Monoclinic La4H8Br3Cl from first principles

La4H8Br3Cl was built from LaH2I (R-3m; itself a constructed crystal) by replacing I by Br, then replacing 25% of the Br by Cl in an ordered pattern.

The geometry is from HSE06+D3 (VASP, 520 eV cutoff) under symmetry constraints. Values from r2SCAN+D3(BJ) (VASP) and rev-vdW-DF2 (VASP) follow a separate relaxation.

Computing times, on virtual CPUs of a shared Intel Xeon server
Method | k-points | One run
HSE06+D3 (VASP) | 5×3×2 | 12 min on 16 CPUs
rev-vdW-DF2 (VASP) | 6×4×2 | 3.1 min on 8 CPUs
r2SCAN+D3(BJ) (VASP) | 6×4×2 | 4.8 min on 4 CPUs
r2SCANh (VASP) | 3×2×1 | 5.5 min on 2 CPUs
One run is the wall time to compute the 16-atom cell from scratch, at fixed geometry with those k-points, plus any analysis of its bands, orbitals and charges, which differs between methods. Semilocal runs correct the energies, forces and stresses of HSE06+D3 (VASP) for a coarse k-mesh, and a single run's time leaves them out.

The formation energy's elemental references include the Br2 molecule. HSE06+D3 (VASP): In tests on layered crystals, this functional mostly had a layer's own lattice within 1%, but put the layers 2 to 3% too far apart. The HSE06+D3 k-mesh is coarse, which can put its gap about 0.05 eV off.

Band gap (eV): HSE06+D3 gives 3.19, r2SCAN+D3(BJ) gives 2.66, rev-vdW-DF2 gives 2.28
Formation energy (eV/atom): r2SCAN+D3(BJ) gives −1.394, rev-vdW-DF2 gives −1.263
Volume per atom (Å³): HSE06+D3 gives 18.43, r2SCAN+D3(BJ) gives 18.24, rev-vdW-DF2 gives 18.20
Harmonic-mean electron mass (m_e): r2SCAN+D3(BJ) gives 2.479, rev-vdW-DF2 gives 2.986

In HSE06+D3 the gap is indirect; the valence edge is mainly H s and La f.

The crystal is monoclinic (Pm). Its primitive cell in extended XYZ format, in Å:
16
Lattice="2.0065 0 3.4753 6.0164 0.0051 -3.4736 -1.9989 10.5755 1.1541" pbc="T T T"
H 0.001 5.954 -0.001
H 4.012 5.989 0
H 2.012 4.629 1.155
H 4.015 4.63 -2.318
H 6.024 3.811 -1.161
H 2.011 3.814 -1.161
H 2.007 6.799 -1.159
H -0.001 6.78 2.317
Cl -0.003 8.813 0.002
Br 4.015 9.007 -0.001
Br 2.021 1.593 1.15
Br 4.009 1.606 -2.314
La 0.007 3.567 -0.004
La 4.016 3.584 -0.002
La 1.998 7.037 1.163
La 4.02 7.032 -2.321